Relaxed structures from a DFT study of one Ar atom in hydrogenated amorphous silicon, with 10% H (modelled as H12Si108)

They can include metastable forms, forms that only their symmetry keeps from distorting, and reference structures, such as a clean host or a free molecule. Many lattices were held, and may come from another functional. Learned potentials proposed many of the starting structures, and made any amorphous part.

A cell of the film (12 H and 108 Si atoms), relaxed in r2SCAN+rVV10:
120
Lattice="12.8895 0.1706 -0.2173 0.1676 13.565 -0.2378 -0.2162 -0.2357 13.3633" pbc="T T T"
H 11.991 3.515 -0.237
Si 12.386 2.082 -0.142
Si 4 8.965 0.117
Si 11.5 10.661 0.196
Si 4.78 13.231 0.179
Si 6.211 6.158 0.372
Si 8.48 5.298 0.56
H 11.066 7.126 0.623
Si 9.586 7.352 0.656
Si 0.873 11.086 0.685
H 11.266 13.474 1.038
Si 3.169 3.362 1.209
H 1.861 4.087 1.224
Si 7.21 9.92 1.194
Si 8.55 13.32 1.214
Si 6.549 12.13 1.323
Si 5.683 8.176 1.508
Si 7.125 1.819 1.724
Si 11.986 0.985 1.847
Si 4.804 4.945 1.795
Si 2.735 10.003 1.827
Si 3.169 13.378 1.897
Si 0.943 12.858 2.164
Si 8.187 3.783 2.334
Si 9.078 9.039 2.28
Si 10.873 10.539 2.518
H 10.942 6.593 2.945
Si 3.375 1.855 3.01
H 12.793 4.704 3.25
Si 9.663 12.584 3.162
Si 3.55 6.164 3.293
Si 3.874 11.638 3.265
Si 2.507 8.203 3.391
Si 6.429 4.741 3.522
Si 6.002 12.568 3.533
Si 5.603 1.423 3.596
Si 10.702 1.042 3.76
Si 4.907 8.15 3.761
Si 9.365 2.88 4.131
Si 10.511 6.749 4.368
Si 8.624 8.152 4.395
Si 12.41 10.374 4.389
Si 0.668 12.278 4.463
Si 6.658 6.871 4.625
Si 7.969 12.01 4.72
Si 0.422 4.629 4.87
Si 2.738 4.717 5.035
Si 2.723 2.311 5.223
Si 5.924 3.19 5.202
Si 1.085 8.406 5.25
Si 2.836 12.018 5.293
Si 10.097 4.696 5.363
Si 12.158 0.693 5.469
Si 12.504 6.831 5.558
Si 7.914 2.186 5.834
Si 8.622 10.042 5.853
Si 0.497 2.55 5.982
H 11.246 4.219 6.196
Si 10.938 10.693 6.198
Si 7.573 0.044 6.649
Si 3.368 0.483 6.678
Si 6.762 6.304 6.883
Si 3.324 10.412 6.922
Si 11.371 12.938 6.891
Si 2.762 8.108 7.036
Si 3.261 5.649 7.12
Si 5.31 4.491 7.156
Si 8.829 5.263 7.183
Si 5.452 -0.043 7.687
Si 8.367 3.13 7.881
Si 12.096 7.307 7.856
Si 12.121 9.653 7.919
Si 7.374 10.079 7.91
Si 5.273 11.256 8.051
Si 9.42 13.346 8.055
Si 1.291 10.696 8.205
Si 0.813 2.897 8.301
Si 1.92 0.848 8.642
Si 6.665 7.929 8.596
Si 0.351 12.782 8.56
Si 10.166 6.263 8.768
Si 6.306 3.339 8.955
Si 2.13 4.72 9.052
Si 9.771 1.887 9.212
Si 8.952 11.323 9.275
Si 2.576 7.99 9.441
Si 11.869 2.973 9.603
Si 5.51 1.206 9.681
Si 0.795 6.524 9.699
Si 8.272 6.935 9.947
Si 11.113 10.465 9.892
Si 4.858 7.622 10.095
Si 2.203 10.114 10.235
Si 4.344 11.012 10.216
Si 12.325 12.484 10.444
Si 7.209 4.867 10.496
Si 3.287 1 10.603
Si 10.898 4.942 10.597
H 12.547 2.191 10.69
Si 3.347 4.57 11.203
Si 6.963 0.513 11.432
Si 8.98 1.77 11.376
Si 12.294 6.751 11.398
Si 8.084 11.858 11.37
Si 5.325 5.777 11.458
Si 5.104 9.37 11.607
Si 3.414 12.598 11.57
Si 11.05 8.879 11.686
Si 8.965 4.089 11.85
Si 8.854 8.098 11.908
Si 1.315 11.542 11.9
Si 10.814 0.404 11.971
H 2.377 5.331 12.059
Si 7.291 9.805 12.256
Si 3.633 2.545 12.365
H 0.142 6.271 12.877
Si 9.846 12.324 12.893
H 2.846 7.655 13.015
H 0.735 1.549 13.119
Si 5.59 1.388 13.156

A cell of the film with one added Ar (1 Ar, 12 H and 108 Si atoms), relaxed in r2SCAN+rVV10:
121
Lattice="13.5731 0.2809 -0.1255 0.2768 13.2642 -0.0296 -0.1275 -0.0315 12.9481" pbc="T T T"
Si 12.762 11.519 0.033
Si 0.352 1.558 0.107
Si 2.946 10.121 0.092
H 11.285 0.995 0.181
H 12.355 10.097 0.169
Si 1.531 3.506 0.346
Si 7.255 3.375 0.476
Si 10.749 2.306 0.644
H 12.474 7.906 0.559
H 11.874 3.269 0.767
Si 8.759 8.705 1.034
Si 0.288 7.329 1.147
Si 6.859 7.276 1.122
Si 3.384 2.321 1.246
Si 9.038 12.714 1.194
Si 7.634 10.779 1.342
Si 7.145 1.156 1.392
Si 3.133 5.798 1.849
H 11.917 5.937 1.84
Si 0.873 5.169 1.862
Si 7.462 5.123 1.971
Si 2.935 11.347 2.134
Si 12.789 12.334 2.229
Si 0.188 0.795 2.4
H 11.411 9.569 2.428
Si 2.603 0.476 2.503
Si 10.337 8.586 2.78
Si 10.407 1.935 2.878
Si 3.969 3.919 2.883
Si 10.537 12.857 2.945
Si 11.182 6.408 3.044
Si 1.101 8.532 2.982
Si 5.722 8.091 3.058
Si 3.377 7.686 3.151
Si 0.929 10.813 3.315
Si 6.542 10.263 3.395
Si 9.311 5.183 3.469
Si 6.548 0.77 3.623
Si 5.989 4.592 3.713
Si 12.568 2.457 3.772
Si 4.442 11.068 3.888
Si 0.281 4.183 4.008
Si 4.332 0.112 4.172
Si 9.112 3.038 4.447
Si 8.789 12.799 4.593
Si 6.824 2.769 4.804
Si 2.564 4.072 4.784
Si 6.358 6.634 4.805
Si 12.587 6.166 4.916
Si 0.617 7.522 4.995
Si 9.567 8.923 4.985
Si 2.74 6.557 5.112
Si 8.649 6.687 5.119
Si 7.944 10.647 5.261
Si 1.191 11.101 5.665
Si 9.626 1.224 5.886
Si 11.969 1.487 5.893
Si 3.457 10.378 5.915
Si 4.431 0.666 6.434
Si 3.042 2.592 6.638
Si 11.367 9.023 6.559
Si 0.142 9.166 6.583
Si 3.561 8.109 6.665
Si 0.365 13.064 6.785
Si 5.599 7.176 6.904
Si 6.186 2.169 7.043
Si 11.624 6.721 7.037
Si 9.414 5.958 7.18
Si 6.836 10.781 7.409
Ar 1.354 5.208 7.463
Si 4.601 11.75 7.467
Si 1.359 1.575 7.83
Si 8.391 1.834 7.772
Si 11.561 2.644 7.94
Si 4.518 3.43 8.247
Si 9.551 3.832 8.274
Si 6.588 8.655 8.377
Si 10.229 9.567 8.532
Si 4.818 5.741 8.605
Si 8.716 7.715 8.576
Si 0.887 8.45 8.798
Si 3.195 7.619 8.929
Si 8.616 11.307 8.857
Si 13.422 12.734 8.86
Si 13.508 3.148 9.094
Si 12.753 7.156 9.147
Si 8.923 0.289 9.428
Si 11.266 0.845 9.545
Si 3.304 11.576 9.459
Si 1.656 0.227 9.676
Si 1.099 10.605 9.735
Si 4.974 8.584 10.23
Si 0.156 4.965 10.262
Si 6.372 5.601 10.44
Si 11.326 8.661 10.405
Si 9.733 4.548 10.527
Si 3.939 2.959 10.553
Si 8.518 6.528 10.552
Si 7.581 1.44 11.018
Si 12.472 2.22 11.031
Si 8.312 10.466 11.035
H 12.324 9.546 11.065
Si 6.156 3.425 11.23
H 1.184 8.223 11.253
Si 4.391 10.545 11.319
Si 2.26 4.518 11.369
Si 11.907 4.489 11.353
H 9.463 11.223 11.629
Si 9.301 8.387 11.713
Si 1.793 0.213 11.969
Si 5.455 7.036 12.01
Si 1.145 11.294 12.005
Si 8.982 2.954 12.12
H 11.633 12.155 12.099
Si 3.909 1.213 12.159
Si 6.442 11.214 12.242
Si 6.047 0.269 12.401
Si 3.325 6.257 12.542
Si 1.811 7.998 12.602
H 11.801 5.054 12.73
H 9.531 12.739 12.791

A cell of the film with one added Ar (1 Ar, 12 H and 108 Si atoms), relaxed in r2SCAN+rVV10:
121
Lattice="13.5731 0.2809 -0.1255 0.2768 13.2642 -0.0296 -0.1275 -0.0315 12.9481" pbc="T T T"
Si 12.747 11.535 0.01
Si 0.372 1.554 0.078
Si 2.937 10.118 0.07
H 12.324 10.114 0.125
H 11.331 1.051 0.176
Si 1.525 3.512 0.347
Si 7.305 3.392 0.495
H 12.469 7.914 0.57
Si 10.823 2.366 0.659
H 11.948 3.332 0.777
Si 8.749 8.705 1.034
Si 6.843 7.284 1.14
Si 0.281 7.324 1.157
Si 9.044 12.71 1.213
Si 3.365 2.343 1.285
Si 7.625 10.777 1.341
Si 7.201 1.188 1.463
H 11.891 5.916 1.828
Si 0.853 5.16 1.871
Si 3.111 5.789 1.887
Si 7.438 5.134 1.991
Si 2.925 11.339 2.107
Si 12.779 12.329 2.211
Si 0.181 0.788 2.378
H 11.411 9.561 2.424
Si 2.588 0.465 2.486
Si 10.332 8.582 2.773
Si 10.413 1.94 2.873
Si 3.926 3.924 2.954
Si 11.163 6.399 3.032
Si 1.092 8.516 2.998
Si 10.543 12.86 2.957
Si 5.69 8.081 3.082
Si 3.345 7.641 3.236
Si 0.915 10.801 3.286
Si 6.532 10.253 3.392
Si 9.292 5.182 3.478
Si 6.549 0.769 3.657
Si 5.968 4.592 3.728
Si 12.567 2.438 3.774
Si 4.43 11.063 3.858
Si 0.255 4.17 4.016
Si 4.315 0.109 4.145
Si 9.114 3.031 4.449
Si 8.789 12.795 4.608
Si 6.825 2.779 4.812
Si 6.35 6.629 4.822
Si 2.502 4.079 4.861
Si 12.564 6.151 4.909
Si 0.58 7.514 5.01
Si 9.561 8.916 4.976
Si 8.64 6.687 5.126
Si 2.669 6.515 5.223
Si 7.938 10.637 5.253
Si 1.162 11.089 5.631
Si 3.412 10.325 5.849
Si 9.617 1.22 5.903
Si 11.962 1.472 5.889
Si 4.398 0.669 6.395
Si 13.686 9.457 6.445
Si 11.349 9.016 6.558
Si 3.021 2.611 6.668
Si 3.546 8.092 6.693
Si 0.357 13.043 6.768
Si 5.584 7.159 6.917
Si 6.168 2.183 7.028
Si 11.617 6.707 7.02
Si 9.405 5.956 7.183
Si 6.816 10.767 7.387
Si 4.535 11.689 7.377
Si 1.361 1.535 7.809
Si 8.376 1.84 7.789
Si 11.564 2.65 7.922
Si 4.5 3.427 8.274
Si 9.551 3.833 8.276
Si 6.573 8.65 8.379
Si 10.22 9.565 8.532
Si 4.801 5.732 8.62
Si 8.703 7.717 8.572
Si 0.876 8.442 8.767
Si 3.17 7.599 8.946
Si 8.608 11.314 8.852
Si 13.425 12.73 8.851
Si -0.029 2.872 9.139
Si 12.775 7.137 9.088
Si 3.246 11.488 9.396
Ar 5.532 0.143 9.478
Si 8.945 0.303 9.453
Si 11.285 0.855 9.531
Si 1.68 0.19 9.655
Si 1.052 10.577 9.736
Si 0.277 4.97 10.116
Si 4.967 8.575 10.245
Si 11.331 8.632 10.388
Si 9.778 4.587 10.515
Si 6.375 5.596 10.458
Si 3.969 2.982 10.602
Si 8.517 6.539 10.551
Si 12.516 2.242 10.984
H 12.347 9.499 11.046
Si 8.305 10.486 11.038
Si 7.688 1.472 11.123
Si 11.997 4.528 11.239
Si 6.202 3.417 11.251
H 1.188 8.197 11.256
Si 4.383 10.554 11.299
Si 2.283 4.531 11.387
H 9.459 11.242 11.626
Si 9.296 8.399 11.71
Si 1.831 0.212 11.951
Si 5.455 7.032 12.026
Si 1.137 11.3 11.995
H 11.631 12.189 12.074
Si 3.938 1.243 12.222
Si 9.061 3.031 12.157
Si 6.433 11.25 12.248
Si 6.093 0.314 12.504
H 11.958 5.104 12.617
Si 3.33 6.259 12.582
Si 1.806 7.992 12.612
H 9.54 12.751 12.812

A cell of the film with one added Ar (1 Ar, 12 H and 108 Si atoms), relaxed in r2SCAN+rVV10:
121
Lattice="13.5731 0.2809 -0.1255 0.2768 13.2642 -0.0296 -0.1275 -0.0315 12.9481" pbc="T T T"
Si 12.753 11.51 0.029
H 11.315 1.01 0.145
Si 0.343 1.565 0.074
Si 2.929 10.119 0.092
H 12.37 10.082 0.176
Si 1.517 3.51 0.352
Ar 10.181 5.863 0.406
Si 7.294 3.39 0.47
Si 10.771 2.322 0.591
H 12.456 7.89 0.584
H 11.865 3.33 0.657
Si 8.738 8.727 1.046
Si 0.272 7.309 1.163
Si 6.842 7.277 1.155
Si 9.027 12.72 1.189
Si 3.366 2.328 1.266
Si 7.149 1.172 1.382
Si 7.613 10.79 1.354
Si 0.858 5.156 1.889
Si 3.117 5.787 1.878
Si 7.442 5.117 2.012
H 12.079 6.015 2.125
Si 2.92 11.336 2.136
Si 12.779 12.331 2.222
Si 0.173 0.792 2.371
Si 2.582 0.468 2.499
H 11.397 9.595 2.469
Si 10.41 1.962 2.835
Si 10.322 8.609 2.814
Si 3.93 3.917 2.938
Si 10.531 12.88 2.929
Si 1.071 8.499 3.01
Si 5.684 8.085 3.085
Si 11.192 6.454 3.23
Si 3.339 7.641 3.231
Si 0.909 10.787 3.302
Si 6.52 10.257 3.405
Si 9.306 5.191 3.521
Si 6.532 0.776 3.609
Si 5.964 4.584 3.739
Si 12.563 2.451 3.754
Si 4.426 11.07 3.895
Si 0.262 4.175 4.048
Si 4.317 0.115 4.167
Si 9.107 3.027 4.434
Si 8.772 12.803 4.571
Si 6.82 2.762 4.809
Si 6.337 6.63 4.829
Si 2.521 4.08 4.859
Si 12.601 6.132 5.048
Si 0.594 7.508 5.04
Si 9.544 8.939 5.01
Si 8.626 6.704 5.145
Si 2.69 6.525 5.227
Si 7.925 10.66 5.266
Si 1.179 11.083 5.642
Si 9.616 1.213 5.865
Si 11.959 1.458 5.855
Si 3.445 10.379 5.924
Si 4.433 0.681 6.426
Si 13.697 9.46 6.464
Si 11.355 9.024 6.576
Si 3.045 2.612 6.658
Si 3.549 8.116 6.706
Si 0.359 13.034 6.74
Si 5.579 7.17 6.925
Si 6.184 2.173 7.051
Si 11.619 6.729 7.102
Si 9.404 5.972 7.192
Si 6.821 10.792 7.41
Si 4.592 11.765 7.465
Si 1.378 1.51 7.761
Si 8.394 1.837 7.755
Si 11.563 2.633 7.89
Si 9.559 3.832 8.245
Si 4.512 3.423 8.274
Si 6.563 8.667 8.382
Si 4.792 5.733 8.617
Si 8.693 7.739 8.565
Si 10.228 9.568 8.552
Si 0.888 8.465 8.79
Si 8.612 11.318 8.85
Si 13.432 12.729 8.825
Si 3.165 7.593 8.952
Si -0.01 2.847 9.074
Si 12.782 7.166 9.145
Si 8.928 0.299 9.412
Si 11.277 0.836 9.5
Si 3.31 11.574 9.46
Si 1.664 0.223 9.657
Si 1.106 10.614 9.731
Si 0.322 4.953 10.013
Si 4.956 8.573 10.246
Si 6.365 5.605 10.445
Si 11.318 8.646 10.432
Si 9.775 4.557 10.484
Si 8.512 6.538 10.52
Si 3.946 2.963 10.582
Si 12.542 2.199 10.921
Si 7.571 1.441 10.997
Si 8.292 10.499 11.027
Si 12.044 4.47 11.114
H 12.316 9.536 11.083
Si 6.163 3.431 11.237
H 1.181 8.213 11.262
Si 4.381 10.54 11.326
Si 2.265 4.517 11.376
H 9.448 11.245 11.623
Si 9.249 8.424 11.695
Si 1.796 0.219 11.955
Si 5.452 7.031 12.03
Si 1.137 11.302 12.002
Si 8.997 2.946 12.07
H 11.61 12.126 12.095
Si 3.908 1.219 12.179
Si 6.426 11.224 12.25
Si 6.044 0.278 12.4
H 12.249 4.967 12.498
Si 3.321 6.252 12.568
Si 1.796 7.99 12.617
H 9.515 12.744 12.784

A cell of the film with one added Ar (1 Ar, 12 H and 108 Si atoms), relaxed in r2SCAN+rVV10:
121
Lattice="13.5731 0.2809 -0.1255 0.2768 13.2642 -0.0296 -0.1275 -0.0315 12.9481" pbc="T T T"
Si 12.762 11.508 -0.013
H 11.33 1 0.126
Si 0.362 1.549 0.053
Si 2.942 10.109 0.058
H 12.351 10.085 0.11
Si 1.544 3.491 0.314
Si 7.283 3.36 0.428
H 12.476 7.901 0.545
Si 10.788 2.312 0.575
H 11.889 3.307 0.664
Si 8.755 8.678 1.029
Si 0.289 7.318 1.129
Si 6.836 7.275 1.108
Si 9.039 12.703 1.146
Si 3.388 2.309 1.236
Si 7.15 1.144 1.339
Si 7.638 10.761 1.324
Si 0.875 5.155 1.824
Si 3.128 5.782 1.845
H 11.914 5.922 1.809
Si 7.434 5.116 1.925
Si 2.929 11.324 2.108
Si 12.786 12.316 2.189
Si 0.186 0.777 2.345
H 11.401 9.567 2.413
Si 2.592 0.455 2.469
Si 10.419 1.957 2.808
Si 10.338 8.573 2.774
Si 3.941 3.908 2.898
Si 10.535 12.879 2.89
Si 11.183 6.395 3.014
Si 1.092 8.502 2.982
Si 5.697 8.076 3.055
Si 3.352 7.633 3.203
Si 0.92 10.788 3.288
Si 9.285 5.208 3.408
Si 6.541 10.246 3.381
Si 6.523 0.767 3.563
Si 12.579 2.464 3.701
Si 5.976 4.581 3.682
Si 4.438 11.055 3.866
Si 0.288 4.168 3.961
Si 4.317 0.102 4.139
Si 9.099 3.072 4.357
Si 8.76 12.841 4.525
Si 6.822 2.756 4.755
Si 2.532 4.068 4.816
Si 6.351 6.613 4.787
Si 12.585 6.113 4.887
Si 0.594 7.486 4.994
Si 9.569 8.897 4.982
Si 8.64 6.673 5.098
Si 2.692 6.509 5.192
Si 7.96 10.657 5.23
Si 1.176 11.079 5.64
Si 9.63 1.306 5.791
Si 11.994 1.541 5.824
Si 3.449 10.364 5.896
Si 4.437 0.667 6.399
Si 13.696 9.413 6.438
Ar 11.126 11.826 6.479
Si 3.059 2.614 6.63
Si 11.367 8.856 6.569
Si 3.556 8.097 6.67
Si 0.399 13.094 6.719
Si 5.587 7.148 6.882
Si 6.204 2.154 7.006
Si 11.645 6.577 7.019
Si 9.403 5.9 7.149
Si 6.857 10.757 7.384
Si 4.619 11.74 7.434
Si 8.408 1.79 7.725
Si 1.401 1.555 7.781
Si 11.574 2.649 7.884
Si 4.544 3.411 8.233
Si 9.544 3.791 8.247
Si 6.585 8.626 8.348
Si 10.221 9.448 8.537
Si 4.815 5.717 8.586
Si 8.694 7.639 8.567
Si 0.899 8.435 8.751
Si 13.483 12.76 8.807
Si 3.178 7.57 8.915
Si 8.638 11.237 8.857
Si -0.02 2.865 9.101
Si 12.802 7.108 9.078
Si 8.96 0.242 9.378
Si 3.329 11.563 9.428
Si 11.303 0.839 9.486
Si 1.709 0.23 9.643
Si 1.119 10.601 9.685
Si 0.291 4.945 10.096
Si 4.965 8.554 10.202
Si 6.366 5.574 10.432
Si 11.344 8.562 10.396
Si 3.958 2.929 10.535
Si 9.773 4.527 10.486
Si 8.517 6.476 10.55
Si 12.528 2.226 10.942
Si 7.609 1.413 10.962
H 12.349 9.455 11.036
Si 8.326 10.412 11.033
Si 6.174 3.392 11.195
Si 11.996 4.505 11.206
H 1.187 8.2 11.23
Si 2.298 4.497 11.347
Si 4.4 10.521 11.292
H 9.478 11.167 11.625
Si 9.31 8.33 11.712
Si 1.812 0.199 11.938
Si 5.454 7.024 11.991
Si 1.147 11.284 11.961
Si 3.929 1.194 12.147
Si 9.008 2.93 12.065
H 11.633 12.15 12.058
Si 6.452 11.183 12.219
Si 6.068 0.243 12.347
Si 3.332 6.245 12.537
H 11.96 5.087 12.582
Si 1.811 7.984 12.581
H 9.52 12.728 12.737

A cell of the film with one added Ar (1 Ar, 12 H and 108 Si atoms), relaxed in r2SCAN+rVV10:
121
Lattice="13.5731 0.2809 -0.1255 0.2768 13.2642 -0.0296 -0.1275 -0.0315 12.9481" pbc="T T T"
Si 0.385 1.565 0.084
Si 2.95 10.062 0.117
H 11.328 1.125 0.225
Si 1.584 3.481 0.364
Si 7.265 3.349 0.497
H 12.541 7.569 0.49
Ar 11.618 9.801 0.525
Si 10.792 2.434 0.685
H 11.858 3.465 0.79
Si 8.716 8.628 1.103
Si 0.334 7.184 1.17
Si 6.813 7.226 1.183
Si 9.042 12.679 1.201
Si 3.418 2.296 1.278
Si 7.16 1.126 1.407
Si 7.629 10.731 1.38
Si 0.91 5.071 1.927
Si 3.155 5.74 1.919
H 11.886 5.941 1.897
Si 7.429 5.073 2.023
Si 2.927 11.311 2.14
Si 12.797 12.354 2.131
Si 0.212 0.803 2.406
Si 2.616 0.443 2.509
Si 10.419 1.93 2.887
H 11.274 9.541 2.895
Si 10.559 12.847 2.925
Si 3.943 3.863 2.979
Si 1.049 8.467 2.996
Si 10.207 8.504 2.961
Si 11.149 6.366 3.115
Si 5.67 8.041 3.118
Si 0.886 10.768 3.242
Si 3.324 7.612 3.254
Si 6.517 10.213 3.433
Si 9.281 5.132 3.52
Si 6.559 0.719 3.637
Si 12.575 2.412 3.805
Si 5.971 4.521 3.77
Si 4.419 11.033 3.909
Si 0.272 4.129 4.071
Si 4.612 13.342 4.155
Si 9.117 2.984 4.48
Si 8.814 12.745 4.595
Si 6.836 2.704 4.84
Si 2.523 4.05 4.891
Si 6.304 6.565 4.854
Si 12.568 6.104 4.962
Si 0.561 7.487 5.026
Si 9.433 8.818 5.131
Si 2.658 6.504 5.249
Si 8.581 6.582 5.202
Si 7.904 10.618 5.306
Si 1.138 11.078 5.617
Si 9.626 1.169 5.912
Si 11.961 1.442 5.916
Si 3.41 10.36 5.929
Si 4.425 0.649 6.445
Si 13.659 9.445 6.441
Si 11.319 8.967 6.591
Si 3.04 2.583 6.689
Si 3.527 8.1 6.716
Si 0.358 13.025 6.789
Si 5.558 7.149 6.938
Si 6.193 2.122 7.079
Si 11.609 6.663 7.058
Si 9.396 5.891 7.237
Si 6.817 10.769 7.452
Si 4.584 11.734 7.474
Si 1.368 1.521 7.825
Si 8.399 1.772 7.807
Si 11.568 2.629 7.942
Si 4.527 3.392 8.283
Si 9.548 3.776 8.313
Si 6.564 8.629 8.402
Si 4.781 5.705 8.629
Si 8.69 7.681 8.595
Si 10.214 9.518 8.575
Si 0.879 8.451 8.763
Si 8.615 11.272 8.911
Si 13.452 12.738 8.886
Si 3.153 7.567 8.962
Si -0.021 2.89 9.126
Si 12.785 7.137 9.1
Si 8.969 0.254 9.475
Si 3.323 11.556 9.472
Si 11.31 0.861 9.588
Si 1.694 0.216 9.696
Si 1.128 10.593 9.713
Si 0.292 4.979 10.111
Si 4.953 8.534 10.26
Si 11.313 8.564 10.417
Si 9.762 4.539 10.542
Si 6.347 5.561 10.459
Si 3.965 2.933 10.585
Si 8.487 6.475 10.556
Si 12.542 2.32 10.998
Si 7.624 1.416 11.053
H 12.34 9.433 11.057
Si 8.307 10.4 11.08
Si 11.991 4.585 11.24
Si 6.179 3.388 11.25
H 1.209 8.15 11.285
Si 4.393 10.504 11.339
Si 2.293 4.497 11.389
H 9.462 11.148 11.675
Si 9.256 8.297 11.75
H 11.582 11.704 11.884
Si 1.855 0.195 11.986
Si 5.46 6.994 12.046
Si 1.22 11.257 11.971
Si 9.007 2.963 12.147
Si 3.953 1.2 12.186
H 12.572 0.317 12.316
Si 6.441 11.171 12.276
Si 6.076 0.232 12.414
H 11.97 5.182 12.608
Si 3.354 6.202 12.606
Si 1.831 7.93 12.636
Si 12.728 12.164 12.71
H 9.549 12.697 12.801

A cell of the film (12 H and 108 Si atoms), relaxed in r2SCAN+rVV10:
120
Lattice="13.5731 0.2809 -0.1255 0.2768 13.2642 -0.0296 -0.1275 -0.0315 12.9481" pbc="T T T"
Si 12.756 11.523 0.022
Si 0.35 1.567 0.091
Si 2.944 10.121 0.095
H 12.339 10.102 0.143
H 11.32 1.028 0.163
Si 1.527 3.511 0.35
Si 7.276 3.377 0.473
Si 10.775 2.335 0.623
H 12.473 7.914 0.578
H 11.874 3.332 0.722
Si 8.749 8.696 1.038
Si 6.842 7.276 1.142
Si 0.284 7.327 1.165
Si 9.036 12.711 1.19
Si 3.375 2.332 1.273
Si 7.629 10.773 1.346
Si 7.152 1.158 1.391
H 11.899 5.925 1.835
Si 0.859 5.163 1.874
Si 3.117 5.789 1.886
Si 7.441 5.119 1.979
Si 2.932 11.344 2.137
Si 12.785 12.329 2.221
Si 0.18 0.793 2.384
H 11.404 9.566 2.424
Si 2.591 0.472 2.503
Si 10.331 8.584 2.78
Si 10.408 1.944 2.854
Si 3.932 3.92 2.946
Si 10.536 12.865 2.936
Si 11.167 6.402 3.04
Si 1.096 8.521 3.006
Si 5.695 8.082 3.084
Si 3.35 7.644 3.235
Si 0.924 10.805 3.309
Si 6.532 10.255 3.402
Si 9.293 5.185 3.471
Si 6.539 0.77 3.62
Si 5.973 4.587 3.727
Si 12.562 2.447 3.765
Si 4.436 11.071 3.896
Si 0.263 4.174 4.02
Si 4.321 0.116 4.175
Si 9.108 3.032 4.433
Si 8.782 12.799 4.582
Si 6.822 2.765 4.806
Si 6.352 6.626 4.822
Si 2.515 4.083 4.862
Si 12.572 6.154 4.915
Si 0.587 7.518 5.019
Si 9.562 8.923 4.984
Si 8.643 6.689 5.124
Si 2.681 6.529 5.229
Si 7.94 10.648 5.261
Si 1.186 11.101 5.655
Si 9.618 1.221 5.876
Si 11.96 1.474 5.878
Si 3.451 10.381 5.924
Si 4.422 0.684 6.434
Si 13.698 9.464 6.454
Si 11.357 9.02 6.561
Si 3.028 2.616 6.673
Si 3.557 8.116 6.701
Si 0.357 13.053 6.772
Si 5.588 7.166 6.918
Si 6.183 2.174 7.049
Si 11.628 6.713 7.025
Si 9.413 5.959 7.181
Si 6.836 10.781 7.414
Si 4.602 11.76 7.467
Si 1.361 1.545 7.81
Si 8.391 1.832 7.768
Si 11.558 2.644 7.915
Si 4.515 3.426 8.271
Si 9.55 3.832 8.266
Si 6.576 8.654 8.385
Si 10.229 9.557 8.539
Si 4.8 5.734 8.615
Si 8.707 7.713 8.577
Si 0.893 8.464 8.776
Si 3.172 7.594 8.946
Si 8.623 11.306 8.864
Si 13.429 12.74 8.855
Si 13.534 3.159 9.005
Si 12.788 7.153 9.095
Si 8.935 0.293 9.426
Si 11.278 0.857 9.537
Si 3.311 11.577 9.461
Si 1.666 0.227 9.677
Si 1.105 10.612 9.734
Si 0.264 4.972 10.115
Si 4.96 8.572 10.242
Si 11.337 8.629 10.398
Si 9.76 4.558 10.514
Si 6.364 5.602 10.452
Si 3.947 2.957 10.578
Si 8.516 6.521 10.55
Si 7.59 1.444 11.016
Si 12.514 2.249 10.982
Si 8.319 10.461 11.041
H 12.345 9.503 11.059
Si 6.165 3.423 11.236
Si 11.981 4.528 11.239
H 1.189 8.213 11.266
Si 4.392 10.541 11.323
Si 2.273 4.519 11.379
H 9.469 11.215 11.638
Si 9.303 8.376 11.715
Si 1.799 0.217 11.971
Si 5.449 7.032 12.027
Si 1.146 11.297 12.006
Si 9.001 2.963 12.106
H 11.635 12.172 12.088
Si 3.914 1.217 12.184
Si 6.445 11.212 12.243
Si 6.054 0.269 12.401
H 11.948 5.109 12.614
Si 3.325 6.251 12.576
Si 1.809 7.994 12.619
H 9.527 12.741 12.787
